Relaxed surfaces of AlAuO2 (P63/mmc)

Miller indices refer to the conventional cell with roughly a = 2.9 Å, c = 12.2 Å. A slab's termination, or an adsorbate's site, needn't be the most stable one. Unless it was free, the lattice is the bulk crystal's, which may come from another functional.

A (10-10) slab (10 Al, 10 Au and 20 O atoms), relaxed in r2SCAN+rVV10:
40
Lattice="2.8894 0 0 0 12.2011 0 0 0 25.8975" pbc="T T F"
Au 0 9.151 7.034
O 0 7.058 7.161
O 0 11.243 7.161
Al 1.445 6.32 7.981
Al 1.445 11.982 7.981
O 0 0.938 8.683
Au 0 3.05 8.657
O 0 5.162 8.683
Au 1.445 9.151 9.628
O 1.445 7.041 9.675
O 1.445 11.26 9.675
Al 0 0.032 10.448
Al 0 6.068 10.448
Au 1.445 3.05 11.245
O 1.445 0.963 11.266
O 1.445 5.138 11.266
O 0 7.03 12.118
Au 0 9.151 12.128
O 0 11.271 12.118
Al 1.445 0 12.949
Al 1.445 6.101 12.949
O 0 0.93 13.78
Au 0 3.05 13.769
O 0 5.171 13.78
O 1.445 7.063 14.632
O 1.445 11.238 14.632
Au 1.445 9.151 14.652
Al 0 6.133 15.45
Al 0 12.169 15.45
O 1.445 0.941 16.223
O 1.445 5.16 16.223
Au 1.445 3.05 16.269
O 0 7.039 17.215
Au 0 9.151 17.241
O 0 11.263 17.215
Al 1.445 0.22 17.916
Al 1.445 5.881 17.916
O 0 0.958 18.737
O 0 5.143 18.737
Au 0 3.05 18.863

A (20-21) slab (18 Al, 18 Au and 36 O atoms), relaxed in r2SCAN+rVV10 with the first 29 atoms held:
72
Lattice="2.8894 0 0 1.4447 24.5302 0 0 0 26.459" pbc="T T F"
Al 2.889 11.627 10.955
O 1.445 4.535 11.066
Au 1.445 20.815 11.059
O 1.445 22.911 11.274
Al 2.889 17.696 11.577
O 1.445 12.48 11.881
O 2.889 6.326 12.089
Au 1.445 14.576 12.096
Al 2.889 23.764 12.2
Au 2.889 8.422 12.304
O 1.445 16.672 12.311
O 2.889 10.519 12.518
Al 1.445 5.303 12.822
O 2.889 0.087 13.126
Au 2.889 2.183 13.341
O 2.889 18.464 13.333
Al 1.445 11.372 13.444
Au 2.889 20.56 13.548
O 2.889 4.28 13.556
O 2.889 22.656 13.763
Al 1.445 17.44 14.067
O 2.889 12.225 14.37
O 1.445 6.071 14.578
Au 2.889 14.321 14.585
Al 1.445 23.509 14.689
Au 1.445 8.167 14.793
O 2.889 16.417 14.8
O 1.445 10.263 15.008
Al 2.889 5.048 15.311
O 2.889 6.961 7.201
Au 2.889 8.995 7.25
O 2.889 11.056 7.574
Al 1.445 6.048 7.967
Au 2.889 2.02 8.384
O 2.889 19.052 8.431
O 2.889 4.947 8.527
Al 1.445 11.709 8.471
Au 2.889 21.154 8.506
O 2.889 23.197 8.819
Al 1.445 18.206 9.149
O 2.889 12.766 9.299
Au 2.889 14.87 9.51
O 1.445 6.664 9.729
O 2.889 16.979 9.717
Al 1.445 23.937 9.67
Au 1.445 8.708 9.844
O 1.445 10.783 10.065
Al 2.889 5.545 10.301
O 1.445 0.342 10.642
Au 1.445 2.44 10.786
O 1.445 18.727 10.915
O 2.889 24.375 15.566
Au 1.445 1.927 15.82
O 1.445 18.204 15.934
O 1.445 4.015 15.988
Al 2.889 11.087 15.974
Au 1.445 20.3 16.141
O 1.445 22.404 16.352
Al 2.889 16.993 16.533
O 1.445 12.009 16.848
O 2.889 5.779 17.165
Au 1.445 14.082 17.162
Al 2.889 23.469 17.169
Au 2.89 7.891 17.321
O 1.445 16.164 17.268
O 2.89 9.923 17.458
Al 1.445 4.578 17.744
O 1.445 24.131 18.061
Au 2.889 1.658 18.402
O 2.889 3.738 18.478
Al 1.445 11.077 18.518
O 2.889 11.519 19.337

A (21-30) slab (22 Al, 22 Au and 44 O atoms), relaxed in r2SCAN+rVV10:
88
Lattice="7.6448 0 0 0 12.2011 0 0 0 24.3085" pbc="T T F"
O 0.676 7.012 7.134
Au 0.651 9.151 7.05
O 0.676 11.29 7.134
Au 3.635 3.05 7.614
Al 2.096 0.021 7.684
O 3.588 0.957 7.67
O 3.588 5.143 7.67
Al 2.096 6.079 7.684
Au 5.501 9.151 7.981
O 5.535 7.098 8.083
O 5.535 11.203 8.083
Al 7.12 6.351 8.419
Al 7.12 11.951 8.419
O 0.961 0.96 8.72
Au 0.982 3.05 8.652
O 0.961 5.141 8.72
Au 2.77 9.151 8.981
O 2.744 7.058 9.056
O 2.744 11.244 9.056
Al 4.4 0.005 9.176
Al 4.4 6.096 9.176
O 6.008 0.937 9.53
Au 5.96 3.05 9.494
O 6.008 5.163 9.53
O 0.043 7.067 10.012
Au 0.037 9.151 9.982
O 0.043 11.235 10.012
Al 1.646 0.02 10.345
Al 1.646 6.08 10.345
Au 3.259 3.05 10.548
O 3.27 0.95 10.558
O 3.27 5.15 10.558
O 4.917 7.034 10.876
Au 4.929 9.151 10.883
O 4.917 11.268 10.876
Al 6.534 0.009 11.184
Al 6.534 6.092 11.184
O 0.53 0.947 11.534
Au 0.526 3.05 11.509
O 0.53 5.153 11.534
O 2.191 7.043 11.874
Au 2.208 9.151 11.883
O 2.191 11.258 11.874
Al 3.822 0 12.154
Al 3.822 6.101 12.154
O 5.454 0.943 12.435
Au 5.437 3.05 12.426
O 5.454 5.158 12.435
O 7.115 7.048 12.775
Au 7.119 9.151 12.8
O 7.115 11.254 12.775
Al 1.111 6.109 13.125
Al 1.111 12.193 13.125
O 2.728 0.933 13.433
Au 2.715 3.05 13.426
O 2.728 5.168 13.433
O 4.375 7.051 13.75
Au 4.385 9.151 13.761
O 4.375 11.251 13.75
Al 5.998 6.121 13.964
Al 5.998 12.181 13.964
O 7.602 0.967 14.297
Au 7.608 3.05 14.326
O 7.602 5.134 14.297
O 1.637 7.038 14.779
Au 1.684 9.151 14.814
O 1.637 11.264 14.779
Al 3.244 6.106 15.133
Al 3.244 12.196 15.133
O 4.901 0.957 15.252
Au 4.875 3.05 15.327
O 4.901 5.144 15.252
O 6.684 7.06 15.589
O 6.684 11.241 15.589
Au 6.663 9.151 15.656
Al 0.525 0.25 15.89
Al 0.525 5.85 15.89
O 2.109 0.998 16.226
O 2.109 5.103 16.226
Au 2.144 3.05 16.328
Al 5.549 6.122 16.625
O 4.057 7.058 16.638
O 4.057 11.244 16.638
Al 5.549 12.18 16.625
Au 4.009 9.151 16.695
O 6.969 0.911 17.174
O 6.969 5.189 17.174
Au 6.994 3.05 17.258

A (10-10) slab (14 Al, 14 Au and 28 O atoms), relaxed in r2SCAN+rVV10 with the first 18 atoms held:
56
Lattice="2.8894 0 0 0 12.2011 0 0 0 30.9022" pbc="T T F"
Al 1.445 0 12.949
Al 1.445 6.101 12.949
O 0 0.943 13.783
Au 0 3.05 13.783
O 0 5.158 13.783
O 1.445 7.044 14.617
Au 1.445 9.151 14.617
O 1.445 11.258 14.617
Al 0 0 15.451
Al 0 6.101 15.451
O 1.445 0.943 16.285
Au 1.445 3.05 16.285
O 1.445 5.158 16.285
O 0 7.044 17.119
Au 0 9.151 17.119
O 0 11.258 17.119
Al 1.445 0 17.953
Al 1.445 6.101 17.953
Au 0 9.151 7.035
O 0 7.06 7.161
O 0 11.242 7.161
Al 1.445 6.32 7.98
Al 1.445 11.982 7.98
O 0 0.939 8.681
Au 0 3.05 8.657
O 0 5.162 8.681
Au 1.445 9.151 9.626
O 1.445 7.04 9.674
O 1.445 11.261 9.674
Al 0 0.035 10.447
Al 0 6.066 10.447
Au 1.445 3.05 11.249
O 1.445 0.965 11.266
O 1.445 5.136 11.266
O 0 7.027 12.115
Au 0 9.151 12.119
O 0 11.275 12.115
O 0 0.927 18.787
Au 0 3.05 18.783
O 0 5.174 18.787
O 1.445 7.065 19.636
O 1.445 11.237 19.636
Au 1.445 9.151 19.653
Al 0 6.135 20.456
Al 0 12.167 20.456
O 1.445 0.94 21.228
O 1.445 5.161 21.228
Au 1.445 3.05 21.276
O 0 7.04 22.221
Au 0 9.151 22.245
O 0 11.262 22.221
Al 1.445 0.219 22.922
Al 1.445 5.881 22.922
O 0 0.959 23.742
O 0 5.141 23.742
Au 0 3.05 23.867
